Relaxed point defects in YAg8Al4 (I4/mmm)

Each is one defect in a periodic cell, named by the atoms that it adds and removes. Nearby atoms may have rearranged, and its site needn't be the most stable one. Unless it was free, the lattice is the bulk crystal's, which may come from another functional.

One Al vacancy (Ag32Al15Y4), relaxed in r2SCAN:
51
Lattice="9.2286 0 -5.3574 0 -9.2286 -5.3574 -9.2286 0 -5.3574" pbc="T T T"
Ag -1.989 -9.215 -13.392
Ag 2.028 -9.188 -13.424
Ag 0.04 -7.201 -13.424
Al 2.33 -6.898 -12.186
Al -2.307 -6.921 -12.054
Ag -6.041 -9.218 -10.707
Ag -3.165 -9.223 -10.709
Y 0.005 -9.224 -10.736
Ag 3.17 -9.223 -10.716
Ag -4.655 -6.642 -10.684
Ag 4.606 -6.616 -10.738
Ag 0.006 -6.059 -10.716
Ag -2.626 -4.628 -10.717
Ag 2.613 -4.623 -10.738
Ag -0.002 -3.173 -10.706
Y -0.028 -0.028 -10.703
Al -2.309 -6.926 -9.375
Al 2.307 -6.921 -9.375
Al 6.923 -6.917 -9.376
Al -2.307 -2.307 -9.375
Al 2.311 -2.306 -9.376
Ag -1.993 -9.228 -8.034
Ag 2.001 -9.22 -8.013
Ag -4.625 -7.802 -8.044
Ag 4.609 -7.784 -8.035
Ag 0.009 -7.227 -8.013
Ag -7.802 -4.625 -8.044
Y -4.586 -4.586 -8.048
Ag -1.441 -4.612 -8.045
Ag 1.444 -4.62 -8.035
Y 4.61 -4.619 -8.015
Ag 7.78 -4.62 -8.042
Ag 0.014 -1.989 -8.034
Ag -4.612 -1.441 -8.045
Ag 4.609 -1.449 -8.042
Al -2.307 -6.921 -6.697
Al -6.921 -2.307 -6.697
Al -2.301 -2.301 -6.697
Al 2.307 -2.307 -6.697
Al 6.915 -2.314 -6.697
Al 2.284 -6.945 -6.565
Ag -2.621 -4.615 -5.359
Ag 0.006 -3.165 -5.352
Ag -4.615 -2.621 -5.359
Ag 4.601 -2.626 -5.359
Ag 0.01 -6.041 -5.35
Ag 2.587 -4.655 -5.327
Ag 6.055 -0.002 -5.348
Al -2.307 -2.307 -4.018
Al 2.303 -2.309 -4.018
Ag 0.001 -1.993 -2.677
